Relaxed structures from a DFT study of the reaction N2H4* → 2 NH2* on Mo(110) precovered with 8.9 Cl per nm²

They can include metastable forms and reference structures, such as a clean host or a free molecule. Learned potentials proposed many of the starting structures, and made any amorphous part.

A slab (Cl10Mo64), relaxed in rev-vdW-DF2 with the first 32 atoms held:
74
Lattice="10.9074 0 0 -3.6358 10.2836 0 0 0 22.5" pbc="T T F"
Mo 0 0 6
Mo 2.727 0 6
Mo 5.454 0 6
Mo 8.181 0 6
Mo -0.909 2.571 6
Mo 1.818 2.571 6
Mo 4.545 2.571 6
Mo 7.272 2.571 6
Mo -1.818 5.142 6
Mo 0.909 5.142 6
Mo 3.636 5.142 6
Mo 6.363 5.142 6
Mo -2.727 7.713 6
Mo 0 7.713 6
Mo 2.727 7.713 6
Mo 5.454 7.713 6
Mo 0.909 1.285 8.226
Mo 3.636 1.285 8.226
Mo 6.363 1.285 8.226
Mo 9.089 1.285 8.226
Mo 0 3.856 8.226
Mo 2.727 3.856 8.226
Mo 5.454 3.856 8.226
Mo 8.181 3.856 8.226
Mo -0.909 6.427 8.226
Mo 1.818 6.427 8.226
Mo 4.545 6.427 8.226
Mo 7.272 6.427 8.226
Mo -1.818 8.998 8.226
Mo 0.909 8.998 8.226
Mo 3.636 8.998 8.226
Mo 6.363 8.998 8.226
Mo 8.181 0 10.449
Mo -0.903 2.556 10.356
Mo -1.797 5.111 10.427
Mo 0.909 5.142 10.415
Mo 3.615 5.173 10.427
Mo 2.721 7.728 10.356
Mo 2.727 0 10.519
Mo 5.458 0.009 10.489
Mo 1.826 2.591 10.455
Mo 4.553 2.565 10.505
Mo 7.282 2.564 10.512
Mo 6.363 5.142 10.496
Mo -0.008 7.693 10.455
Mo 5.443 7.72 10.512
Mo 8.173 7.719 10.505
Mo 7.267 10.275 10.489
Mo -0.178 3.726 12.521
Mo 1.996 6.558 12.521
Mo 9.185 1.431 12.56
Mo 5.314 3.956 12.585
Mo 7.412 6.327 12.586
Mo 3.54 8.852 12.559
Mo 0.985 1.265 12.665
Mo 3.63 1.313 12.669
Mo 2.668 3.865 12.657
Mo -0.85 6.419 12.657
Mo -1.812 8.971 12.669
Mo 0.833 9.019 12.665
Mo 6.431 1.219 12.753
Mo 8.09 3.914 12.793
Mo 4.636 6.369 12.793
Mo 6.294 9.065 12.753
Cl 0.909 5.142 14.266
Cl 4.546 10.283 14.386
Cl 4.899 0.328 14.609
Cl 2.439 2.341 14.645
Cl 9.566 2.948 14.623
Cl 6.432 3.221 14.613
Cl 6.294 7.063 14.613
Cl 3.16 7.335 14.623
Cl -0.621 7.943 14.644
Cl -3.081 9.956 14.608
